Relaxed structures: Fm-3m Ir(110) on Pmc21 AlInN2(100) [wurtzite (11-20)]

6 cells of Ir(110) on 2 of AlInN2(100), with [1-10] along [001]; the film is strained by +0.2% and −1.0% in the plane and +0.3% along its normal. The learned potential PET-MAD placed the film on the substrate, for up to three pairs of terminations. DFT then relaxed up to 6 Å on each side of the interface, with the rest of the substrate held and the rest of the film rigid, and the same atoms of each slab alone.

The interface (Al24In24Ir54N48), relaxed in r2SCAN+rVV10:
150
Lattice="5.3682 0 0 0 11.5243 0 0 0 44.8" pbc="T T F"
In 2.756 0.914 7.143
N 4.811 1.071 7.101
N 2.125 4.695 7.103
In 0.07 4.851 7.14
In 2.756 6.677 7.143
N 4.811 6.833 7.101
N 2.125 10.457 7.103
In 0.07 10.613 7.14
N 1.869 2.113 8.646
N 4.555 3.653 8.646
N 1.869 7.875 8.646
N 4.555 9.415 8.646
Al 5.357 1.952 8.662
Al 2.674 3.813 8.662
Al 5.357 7.714 8.662
Al 2.674 9.576 8.662
In 2.675 1.01 10.325
N 4.859 1.095 10.329
N 2.175 4.669 10.33
In 5.359 4.753 10.326
In 2.675 6.772 10.325
N 4.859 6.857 10.329
N 2.175 10.431 10.33
In 5.359 10.515 10.326
Al 0.011 1.957 11.961
N 1.888 2.109 11.961
N 4.572 3.653 11.961
Al 2.695 3.805 11.961
Al 0.011 7.719 11.961
N 1.888 7.871 11.961
N 4.572 9.415 11.961
Al 2.695 9.568 11.961
In 2.688 1.014 13.606
N 4.87 1.093 13.606
In 0.004 4.748 13.606
N 2.185 4.669 13.606
In 2.688 6.776 13.606
N 4.87 6.855 13.606
N 2.185 10.431 13.606
In 0.004 10.511 13.606
Al 0.011 1.957 15.25
N 1.888 2.109 15.25
N 4.572 3.653 15.25
Al 2.695 3.805 15.25
Al 0.011 7.719 15.25
N 1.888 7.871 15.25
N 4.572 9.415 15.25
Al 2.695 9.568 15.25
In 2.688 1.014 16.894
N 4.87 1.093 16.894
In 0.004 4.748 16.894
N 2.185 4.669 16.894
In 2.688 6.776 16.894
N 4.87 6.855 16.894
N 2.185 10.431 16.894
In 0.004 10.511 16.894
Al 0.011 1.957 18.538
N 1.888 2.109 18.538
N 4.572 3.653 18.538
Al 2.695 3.805 18.538
Al 0.011 7.719 18.538
N 1.888 7.871 18.538
N 4.572 9.415 18.538
Al 2.695 9.568 18.538
In 2.688 1.014 20.182
N 4.87 1.093 20.182
In 0.004 4.748 20.182
N 2.185 4.669 20.182
In 2.688 6.776 20.182
N 4.87 6.855 20.182
N 2.185 10.431 20.182
In 0.004 10.511 20.182
Al 0.015 1.967 21.806
Al 2.699 3.795 21.806
Al 0.013 7.73 21.799
N 1.891 7.863 21.832
N 4.575 9.423 21.832
Al 2.697 9.556 21.799
N 1.905 2.082 21.871
N 4.589 3.68 21.871
N 4.826 1.027 23.384
N 2.142 4.734 23.384
N 4.836 6.893 23.422
N 2.151 10.393 23.422
In 2.683 6.793 23.51
In 5.367 10.492 23.51
In 2.672 0.951 23.558
In 5.356 4.81 23.559
Al 5.346 1.953 24.893
Al 2.662 3.808 24.893
N 1.767 2.196 25.026
N 4.451 3.565 25.026
Al 5.308 7.772 25.042
Al 2.624 9.513 25.042
N 1.804 7.823 25.142
N 4.488 9.462 25.142
Ir 1.81 6.733 26.917
Ir 4.494 10.55 26.918
Ir 1.777 2.884 27.026
Ir 4.461 2.876 27.027
Ir 4.453 6.68 27.068
Ir 1.768 10.604 27.068
Ir 0.428 8.639 28.25
Ir 0.406 0.942 28.273
Ir 3.124 0.946 28.254
Ir 0.44 4.813 28.254
Ir 3.09 4.818 28.273
Ir 3.112 8.644 28.25
Ir 1.768 2.863 29.641
Ir 4.453 2.897 29.642
Ir 1.764 6.743 29.619
Ir 4.448 10.54 29.619
Ir 4.457 6.722 29.709
Ir 1.773 10.562 29.709
Ir 0.424 0.965 31.003
Ir 3.118 0.966 31.006
Ir 0.434 4.793 31.007
Ir 3.108 4.794 31.003
Ir 0.429 8.641 31.015
Ir 3.113 8.642 31.016
Ir 1.769 2.88 32.377
Ir 4.453 2.88 32.377
Ir 1.769 6.721 32.377
Ir 4.453 6.721 32.377
Ir 1.769 10.563 32.377
Ir 4.453 10.563 32.377
Ir 0.427 0.959 33.698
Ir 3.111 0.959 33.698
Ir 0.427 4.8 33.698
Ir 3.111 4.8 33.698
Ir 0.427 8.641 33.698
Ir 3.111 8.641 33.698
Ir 1.77 2.879 35.079
Ir 4.454 2.879 35.079
Ir 1.77 6.721 35.079
Ir 4.454 6.721 35.079
Ir 1.77 10.562 35.079
Ir 4.454 10.562 35.079
Ir 0.43 0.958 36.478
Ir 3.115 0.958 36.478
Ir 0.43 4.8 36.478
Ir 3.115 4.8 36.478
Ir 0.43 8.641 36.478
Ir 3.115 8.641 36.478
Ir 1.773 2.878 37.681
Ir 4.458 2.878 37.681
Ir 1.773 6.72 37.681
Ir 4.458 6.72 37.681
Ir 1.773 10.561 37.681
Ir 4.458 10.561 37.681

The strained slab of Fm-3m Ir(110) alone (Ir54), relaxed in r2SCAN+rVV10:
54
Lattice="5.3682 0 0 0 11.5243 0 0 0 24" pbc="T T F"
Ir 1.772 2.879 6.696
Ir 4.456 2.879 6.696
Ir 1.772 6.721 6.696
Ir 4.456 6.721 6.696
Ir 1.772 10.562 6.696
Ir 4.456 10.562 6.696
Ir 0.43 0.958 7.896
Ir 3.115 0.958 7.896
Ir 0.43 4.8 7.896
Ir 3.115 4.8 7.896
Ir 0.43 8.641 7.896
Ir 3.115 8.641 7.896
Ir 1.772 2.879 9.302
Ir 4.456 2.879 9.302
Ir 1.772 6.721 9.302
Ir 4.456 6.721 9.302
Ir 1.772 10.562 9.303
Ir 4.456 10.562 9.302
Ir 0.43 0.959 10.654
Ir 3.114 0.959 10.654
Ir 0.43 4.8 10.654
Ir 3.114 4.8 10.654
Ir 0.43 8.642 10.654
Ir 3.114 8.642 10.654
Ir 1.772 2.879 12.008
Ir 4.456 2.879 12.008
Ir 1.772 6.721 12.008
Ir 4.456 6.721 12.008
Ir 1.772 10.562 12.008
Ir 4.456 10.562 12.008
Ir 0.43 0.958 13.328
Ir 3.115 0.958 13.328
Ir 0.43 4.8 13.328
Ir 3.115 4.8 13.328
Ir 0.43 8.641 13.328
Ir 3.115 8.641 13.328
Ir 1.773 2.879 14.709
Ir 4.457 2.879 14.709
Ir 1.773 6.72 14.709
Ir 4.457 6.72 14.709
Ir 1.773 10.562 14.709
Ir 4.457 10.562 14.709
Ir 0.434 0.958 16.108
Ir 3.118 0.958 16.108
Ir 0.434 4.799 16.108
Ir 3.118 4.799 16.108
Ir 0.434 8.641 16.108
Ir 3.118 8.641 16.108
Ir 1.777 2.878 17.311
Ir 4.461 2.878 17.311
Ir 1.777 6.719 17.311
Ir 4.461 6.719 17.311
Ir 1.777 10.561 17.311
Ir 4.461 10.561 17.311

The interface (Al24In24Ir54N48), relaxed in r2SCAN+rVV10:
150
Lattice="5.3682 0 0 0 11.5243 0 0 0 44.8" pbc="T T F"
N 1.823 2.096 7.002
N 4.508 3.668 7
N 1.823 7.858 7.002
N 4.508 9.431 7
Al 0.074 2.176 7.315
Al 2.759 3.588 7.316
Al 0.074 7.938 7.315
Al 2.759 9.351 7.316
In 2.658 0.975 8.586
In 5.342 4.79 8.587
In 2.658 6.738 8.586
In 5.342 10.552 8.587
N 4.833 1.093 8.708
N 2.15 4.671 8.709
N 4.833 6.856 8.708
N 2.15 10.434 8.709
Al 0.015 1.969 10.344
N 1.902 2.084 10.296
N 4.587 3.679 10.295
Al 2.7 3.794 10.344
Al 0.015 7.731 10.344
N 1.902 7.846 10.296
N 4.587 9.441 10.295
Al 2.7 9.556 10.344
In 2.688 1.014 11.957
N 4.87 1.093 11.957
In 0.004 4.748 11.957
N 2.185 4.669 11.957
In 2.688 6.776 11.957
N 4.87 6.855 11.957
N 2.185 10.431 11.957
In 0.004 10.511 11.957
Al 0.011 1.957 13.601
N 1.888 2.109 13.601
N 4.572 3.653 13.601
Al 2.695 3.805 13.601
Al 0.011 7.719 13.601
N 1.888 7.871 13.601
N 4.572 9.415 13.601
Al 2.695 9.568 13.601
In 2.688 1.014 15.245
N 4.87 1.093 15.245
In 0.004 4.748 15.245
N 2.185 4.669 15.245
In 2.688 6.776 15.245
N 4.87 6.855 15.245
N 2.185 10.431 15.245
In 0.004 10.511 15.245
Al 0.011 1.957 16.889
N 1.888 2.109 16.889
N 4.572 3.653 16.889
Al 2.695 3.805 16.889
Al 0.011 7.719 16.889
N 1.888 7.871 16.889
N 4.572 9.415 16.889
Al 2.695 9.568 16.889
In 2.688 1.014 18.533
N 4.87 1.093 18.533
In 0.004 4.748 18.533
N 2.185 4.669 18.533
In 2.688 6.776 18.533
N 4.87 6.855 18.533
N 2.185 10.431 18.533
In 0.004 10.511 18.533
Al 0.011 1.957 20.177
N 1.888 2.109 20.177
N 4.572 3.653 20.177
Al 2.695 3.805 20.177
Al 0.011 7.719 20.177
N 1.888 7.871 20.177
N 4.572 9.415 20.177
Al 2.695 9.568 20.177
In 0 4.706 21.825
N 2.172 4.68 21.79
In 2.681 6.772 21.806
N 4.852 6.809 21.774
N 2.16 10.476 21.77
In 5.357 10.565 21.823
In 2.674 1.05 21.909
N 4.863 1.128 21.862
Al 5.35 7.725 23.349
Al 2.674 3.832 23.414
N 1.845 7.912 23.406
N 4.511 9.403 23.383
Al 2.652 9.593 23.363
N 4.543 3.629 23.481
Al 0.002 1.923 23.57
N 1.87 2.142 23.559
N 2.029 10.534 24.911
N 2.128 4.723 24.974
In 5.347 4.91 25.009
N 4.808 6.983 24.985
In 2.649 6.785 25.061
N 4.77 1.078 25.204
In 5.207 9.909 25.282
In 2.7 1.791 25.521
Ir 2.141 10.987 26.695
Ir 4.823 0.244 27.022
Ir 2.109 3.959 27
Ir 4.815 7.846 26.983
Ir 4.742 3.966 27.277
Ir 2.091 7.929 27.265
Ir 0.76 5.922 28.347
Ir 0.759 2.114 28.43
Ir 3.413 2.083 28.432
Ir 3.433 5.936 28.369
Ir 0.726 9.768 28.472
Ir 3.502 9.773 28.451
Ir 2.1 0.15 29.724
Ir 4.789 0.209 29.729
Ir 2.096 4.021 29.724
Ir 4.783 7.815 29.737
Ir 4.789 4 29.859
Ir 2.104 7.843 29.853
Ir 0.769 2.066 31.134
Ir 3.433 2.068 31.134
Ir 0.759 5.911 31.13
Ir 3.444 5.914 31.131
Ir 0.751 9.771 31.135
Ir 3.452 9.774 31.13
Ir 2.101 0.16 32.507
Ir 4.785 0.16 32.507
Ir 2.101 4.001 32.507
Ir 4.785 4.001 32.507
Ir 2.101 7.843 32.507
Ir 4.785 7.843 32.507
Ir 0.759 2.08 33.828
Ir 3.444 2.08 33.828
Ir 0.759 5.921 33.828
Ir 3.444 5.921 33.828
Ir 0.759 9.763 33.828
Ir 3.444 9.763 33.828
Ir 2.102 0.159 35.209
Ir 4.787 0.159 35.209
Ir 2.102 4.001 35.209
Ir 4.787 4.001 35.209
Ir 2.102 7.842 35.209
Ir 4.787 7.842 35.209
Ir 0.763 2.08 36.608
Ir 3.447 2.08 36.608
Ir 0.763 5.921 36.608
Ir 3.447 5.921 36.608
Ir 0.763 9.763 36.608
Ir 3.447 9.763 36.608
Ir 2.106 0.158 37.811
Ir 4.79 0.158 37.811
Ir 2.106 4 37.811
Ir 4.79 4 37.811
Ir 2.106 7.841 37.811
Ir 4.79 7.841 37.811
